Relaxed structures: I-42d CdSnAs2(110) on P-4m2 InGaAs2(100) [zincblende (110)]

1 cell of CdSnAs2(110) on 2 of InGaAs2(100), with [1-11] along [011]; the film is strained by −1.1% and −4.6% in the plane and +2.1% along its normal. The learned potential PET-MAD placed the film on the substrate, for up to three pairs of terminations. DFT then relaxed up to 6 Å on each side of the interface, with the rest of the substrate held and the rest of the film rigid, and the same atoms of each slab alone.

The interface (46 As, 11 Cd, 12 Ga, 12 In and 11 Sn atoms), relaxed in r2SCAN+rVV10:
92
Lattice="4.1287 5.929 0 -4.1287 5.929 0 0 0 60.48" pbc="T T F"
As -2.07 4.101 6.517
As 2.059 4.101 6.517
In -0.006 5.509 7.155
In -0.006 11.438 7.155
Ga -2.063 2.978 8.717
Ga 2.066 2.978 8.717
As 0 1.605 8.764
As 0 7.534 8.764
As -2.064 4.307 10.833
As 2.065 4.307 10.833
In 0.001 5.923 10.856
In 0.001 11.852 10.856
As 0 1.602 12.905
Ga -2.064 2.964 12.905
Ga 2.064 2.964 12.905
As 0 7.531 12.905
In 0 0 14.969
As -2.064 4.327 14.969
As 2.064 4.327 14.969
In 0 5.929 14.969
As 0 1.602 17.034
Ga -2.064 2.964 17.034
Ga 2.064 2.964 17.034
As 0 7.531 17.034
In 0 0 19.098
As -2.064 4.327 19.098
As 2.064 4.327 19.098
In 0 5.929 19.098
As 0 1.602 21.162
Ga -2.064 2.964 21.162
Ga 2.064 2.964 21.162
As 0 7.531 21.162
In 0 0 23.227
As -2.064 4.327 23.227
As 2.064 4.327 23.227
In 0 5.929 23.227
As 0.002 1.593 25.308
As 0.004 7.526 25.291
Ga -2.059 8.89 25.288
Ga 2.064 8.886 25.273
As -2.042 4.331 27.311
As 2.052 4.326 27.353
In 0.003 5.952 27.377
In 0.007 11.837 27.374
As -0.01 1.622 29.447
Ga -1.994 8.862 29.392
Ga 2.002 8.915 29.363
As 0.023 7.504 29.456
As -2.032 4.33 31.384
As 2.048 4.369 31.425
Sn -4.066 5.882 31.484
Cd -0.042 5.964 31.536
Cd -2.045 3.019 33.633
Sn -2.058 8.826 33.63
As -0.017 1.377 33.662
As 0.043 7.334 33.746
As 2.076 4.337 35.81
As -2.054 4.351 35.901
Cd -4.12 5.926 35.895
Sn 0.013 5.885 35.893
As 0.008 1.41 38.104
As 0.022 7.306 38.06
Cd -2.038 8.885 38.066
Sn 2.071 8.87 38.086
As 2.087 4.342 40.306
As -2.055 4.374 40.263
Cd 0.026 5.92 40.3
Sn 0.009 11.835 40.281
As 0.022 1.377 42.477
Cd -2.038 2.956 42.483
As 0.008 7.339 42.521
Sn -2.058 8.87 42.503
As -2.041 4.342 44.723
As 2.074 4.374 44.68
Cd -4.103 5.92 44.717
Sn 0.009 5.906 44.698
As 0.008 1.41 46.937
As 0.022 7.306 46.894
Cd -2.038 8.885 46.9
Sn 2.071 8.87 46.92
As 2.101 4.31 49.135
Cd 0.024 5.867 49.071
Sn 0.003 11.834 49.1
As -2.07 4.331 49.152
As -0.008 1.441 51.245
As 0.122 7.303 51.284
Sn -1.988 8.809 51.345
Cd -2.031 3.087 51.54
Cd 0.11 11.423 53.019
Sn -0.048 5.437 53.066
As 2.084 4.107 53.652
As -2.007 4.189 53.975

The strained slab of I-42d CdSnAs2(110) alone (22 As, 11 Cd and 11 Sn atoms), relaxed in r2SCAN+rVV10:
44
Lattice="4.1287 5.929 0 -4.1287 5.929 0 0 0 36" pbc="T T F"
As -2.066 4.199 6.489
As 2.11 4.089 6.847
Sn 0.105 11.351 7.445
Cd -0.045 5.473 7.469
Cd -2.081 3.12 8.943
Sn -2.088 8.789 9.148
As -0.097 1.391 9.189
As 0.058 7.347 9.253
As 2.081 4.308 11.33
As -2.028 4.326 11.351
Sn 0.039 5.879 11.399
Cd 0.015 11.82 11.423
As 0.006 1.409 13.603
As 0.02 7.306 13.56
Cd -2.041 8.885 13.566
Sn 2.068 8.87 13.585
As 2.085 4.341 15.806
As -2.057 4.374 15.763
Cd 0.024 5.92 15.799
Sn 0.006 11.835 15.781
As 0.02 1.377 17.977
Cd -2.041 2.956 17.982
As 0.006 7.338 18.02
Sn -2.06 8.87 18.002
As -2.044 4.341 20.223
As 2.071 4.374 20.18
Cd -4.105 5.92 20.216
Sn 0.006 5.906 20.198
As 0.006 1.409 22.437
As 0.02 7.306 22.393
Cd -2.041 8.885 22.399
Sn 2.068 8.87 22.419
As 2.098 4.31 24.635
Cd 0.022 5.867 24.571
Sn 0.001 11.834 24.6
As -2.073 4.331 24.652
As -0.01 1.441 26.744
As 0.12 7.303 26.784
Sn -1.99 8.809 26.845
Cd -2.034 3.087 27.04
Cd 0.108 11.422 28.518
Sn -0.05 5.436 28.565
As 2.082 4.107 29.151
As -2.009 4.189 29.474

The interface (46 As, 11 Cd, 12 Ga, 12 In and 11 Sn atoms), relaxed in r2SCAN+rVV10:
92
Lattice="4.1287 5.929 0 -4.1287 5.929 0 0 0 61.44" pbc="T T F"
As -0.004 1.472 6.87
As -0.004 7.401 6.87
Ga -2.068 8.5 7.639
Ga 2.061 8.5 7.639
In 0.001 0.029 9.105
In 0.001 5.958 9.105
As -2.065 4.346 9.299
As 2.063 4.346 9.299
As 0.002 1.565 11.276
As 0.002 7.494 11.276
Ga -2.063 8.873 11.341
Ga 2.066 8.873 11.341
In 0 0 13.377
As -2.064 4.327 13.377
As 2.064 4.327 13.377
In 0 5.929 13.377
As 0 1.602 15.441
Ga -2.064 2.964 15.441
Ga 2.064 2.964 15.441
As 0 7.531 15.441
In 0 0 17.505
As -2.064 4.327 17.505
As 2.064 4.327 17.505
In 0 5.929 17.505
As 0 1.602 19.57
Ga -2.064 2.964 19.57
Ga 2.064 2.964 19.57
As 0 7.531 19.57
In 0 0 21.634
As -2.064 4.327 21.634
As 2.064 4.327 21.634
In 0 5.929 21.634
As 0 1.602 23.698
Ga -2.064 2.964 23.698
Ga 2.064 2.964 23.698
As 0 7.531 23.698
As 2.064 4.343 25.727
In 0 0.007 25.771
As -2.064 4.334 25.759
In 0 5.942 25.784
As 0.018 1.613 27.833
Ga 2.063 2.994 27.776
Ga 2.067 8.871 27.799
As -0.015 7.537 27.867
As 2.086 4.324 29.801
As -2.078 4.367 29.833
In 0.057 5.901 29.921
In 4.077 5.95 29.902
Sn -1.997 2.901 32.036
Cd 1.997 3.01 32.045
As 0.022 1.353 32.119
As -0.024 7.359 32.123
As -2.093 4.361 34.202
Cd -0.018 0.031 34.344
As 2.079 4.346 34.309
Sn 0 5.867 34.282
As -0.001 7.313 36.447
As -0.024 1.415 36.544
Cd -2.086 3.002 36.459
Sn -2.069 8.852 36.486
As 2.061 4.337 38.671
As -2.082 4.369 38.714
Cd 0 5.915 38.677
Sn 4.109 5.901 38.697
As -0.016 1.404 40.874
As -0.002 7.301 40.917
Cd -2.064 8.88 40.91
Sn 2.048 8.865 40.892
As -2.068 4.337 43.088
As 2.047 4.369 43.131
Sn -0.019 5.901 43.113
Cd 0 11.844 43.093
As -0.002 1.372 45.334
As -0.016 7.333 45.291
Sn -2.081 8.865 45.309
Cd 2.065 8.88 45.327
As 2.061 4.337 47.504
As -2.082 4.369 47.548
Cd 0 5.915 47.51
Sn 4.109 5.901 47.53
As 0.011 7.269 49.746
Cd -2.066 8.827 49.682
Sn 2.042 8.864 49.711
As -0.032 1.361 49.763
As 2.161 4.333 51.895
As -2.098 4.401 51.855
Sn 0.051 5.839 51.956
Cd 0.007 0.117 52.151
Cd 2.149 8.453 53.63
Sn -2.138 8.396 53.676
As -0.006 7.066 54.262
As 0.032 1.219 54.585
